Relaxed structures from a DFT study of the aqueous equilibrium [Cu(H2O)4]⁺ + C6H6NO6³⁻ ⇌ [Cu(C6H6NO6)(H2O)]²⁻ + 3 H2O; ligand, in any protonation state: nitrilotriacetate

They can include metastable forms and fragments. Learned potentials proposed many of the starting structures.

A dissolved species (6 C, 1 Cu, 8 H, 1 N and 7 O atoms, charge -2, singlet), relaxed in B3LYP-D4 in a continuum of water:
23
pbc="F F F"
Cu -1.458 -1.008 -0.56
N 0.098 0.442 0.165
C -0.698 1.674 0.093
C -1.667 1.742 -1.1
O -2.175 0.649 -1.515
O -1.954 2.87 -1.558
C 0.403 0.08 1.549
C -0.781 -0.553 2.302
O -0.713 -0.555 3.557
O -1.724 -1.068 1.63
C 1.29 0.563 -0.675
C 2.139 -0.698 -0.916
O 1.686 -1.85 -0.646
O 3.275 -0.484 -1.41
H -0.06 2.575 0.097
H -1.341 1.735 0.986
H 0.777 0.942 2.132
H 1.199 -0.679 1.553
H 0.974 0.904 -1.674
H 1.972 1.344 -0.284
O -0.694 -2.888 -0.963
H 0.252 -2.567 -0.882
H -0.799 -3.171 -1.884

A dissolved species (6 C, 1 Cu, 6 H, 1 N and 6 O atoms, charge -2, singlet), relaxed in B3LYP-D4 in a continuum of water:
20
pbc="F F F"
Cu 1.809 -0.399 -0.711
N -0.231 0.05 0.09
C -1.093 -0.19 -1.059
C -0.43 0.066 -2.43
O 0.837 -0.01 -2.524
O -1.196 0.287 -3.399
C -0.373 -0.908 1.179
C 0.412 -2.224 0.992
O 1.44 -2.225 0.241
O 0.015 -3.22 1.643
C -0.124 1.442 0.504
C 1.29 1.883 0.94
O 2.297 1.244 0.498
O 1.366 2.896 1.676
H -1.38 -1.253 -1.072
H -2.033 0.39 -1.012
H 0.032 -0.46 2.1
H -1.429 -1.157 1.388
H -0.835 1.7 1.31
H -0.375 2.087 -0.354

A dissolved species (6 C, 1 Cu, 8 H, 1 N and 7 O atoms, charge -2, singlet), relaxed in B3LYP-D4 in a continuum of water:
23
pbc="F F F"
Cu 1.618 0.509 0.822
N -0.138 -0.15 -0.424
C 0.563 -0.331 -1.702
C 1.987 -0.898 -1.577
O 2.658 -0.596 -0.535
O 2.435 -1.573 -2.53
C -1.066 0.978 -0.473
C -0.383 2.355 -0.391
O 0.787 2.426 0.09
O -1.06 3.342 -0.775
C -0.78 -1.404 -0.023
C -1.394 -1.484 1.385
O -1.059 -0.664 2.291
O -2.21 -2.425 1.555
H -0.018 -0.955 -2.404
H 0.69 0.653 -2.181
H -1.738 0.926 0.396
H -1.706 0.951 -1.375
H -0.024 -2.206 -0.064
H -1.573 -1.688 -0.742
O 1.168 0.592 2.843
H 0.962 1.499 3.117
H 0.282 0.144 2.698

A dissolved species (6 C, 1 Cu, 8 H, 1 N and 7 O atoms, charge -2, singlet), relaxed in B3LYP-D4 in a continuum of water:
23
pbc="F F F"
Cu -0.056 1.747 -0.563
N -0.405 -0.395 -0.004
C -1.766 -0.605 -0.502
C -2.658 0.645 -0.409
O -3.897 0.471 -0.364
O -2.096 1.789 -0.434
C 0.54 -1.359 -0.591
C 2.015 -1.062 -0.248
O 2.63 -0.199 -0.95
O 2.538 -1.705 0.694
C -0.359 -0.378 1.464
C 0.64 0.619 2.079
O 1.041 0.373 3.245
O 0.945 1.651 1.411
H -2.273 -1.448 0.003
H -1.714 -0.855 -1.574
H 0.424 -1.319 -1.683
H 0.307 -2.386 -0.249
H -1.342 -0.057 1.845
H -0.173 -1.385 1.876
O 1.533 1.991 -1.857
H 2.009 1.146 -1.587
H 2.119 2.718 -1.598

A dissolved species with 12 outer waters (6 C, 1 Cu, 32 H, 1 N and 19 O atoms, charge -2, singlet), relaxed in B3LYP-D4 in a continuum of water:
59
pbc="F F F"
Cu 0.03 -0.867 -0.74
N 1.203 0.719 0.311
C 0.263 1.791 0.641
C -0.852 1.967 -0.394
O -1.188 0.958 -1.08
O -1.422 3.088 -0.464
C 1.756 0.08 1.506
C 0.766 -0.881 2.173
O 0.796 -0.993 3.428
O -0.011 -1.535 1.42
C 2.24 1.162 -0.621
C 2.829 0.046 -1.491
O 2.147 -1.011 -1.652
O 3.939 0.262 -2.036
H 0.77 2.757 0.809
H -0.258 1.54 1.579
H 2.113 0.819 2.245
H 2.622 -0.535 1.215
H 1.798 1.881 -1.329
H 3.062 1.691 -0.105
O -0.849 -2.424 -1.869
H -0.278 -2.502 -2.67
H -1.757 -2.155 -2.168
O -3.733 3.26 -1.96
H -4.458 3.015 -1.366
H -2.915 3.186 -1.406
O -0.667 5.272 1
H -1.353 5.927 0.804
H -0.928 4.472 0.479
O -1.661 -1.159 4.694
H -0.766 -1.166 4.276
H -1.652 -1.907 5.309
O -0.057 -4.081 0.243
H -0.039 -3.331 0.871
H -0.437 -3.665 -0.561
O -3.496 -0.338 0.071
H -3.213 -0.88 0.846
H -2.686 0.127 -0.22
O -2.653 1.015 -3.361
H -3.252 1.748 -3.109
H -2.04 1.002 -2.585
O 1.135 -2.374 -3.773
H 1.66 -1.885 -3.093
H 1.595 -3.22 -3.884
O -2.599 -1.951 2.13
H -1.652 -1.899 1.853
H -2.544 -1.661 3.065
O 2.645 -3.519 -0.501
H 1.738 -3.784 -0.238
H 2.525 -2.631 -0.895
O 2.218 0.647 5.09
H 1.939 0.365 5.973
H 1.718 0.059 4.47
O -3.365 -1.541 -2.443
H -3.538 -1.255 -1.516
H -3.212 -0.683 -2.903
O 5.27 2.629 -1.773
H 5.976 2.575 -2.434
H 4.779 1.772 -1.86
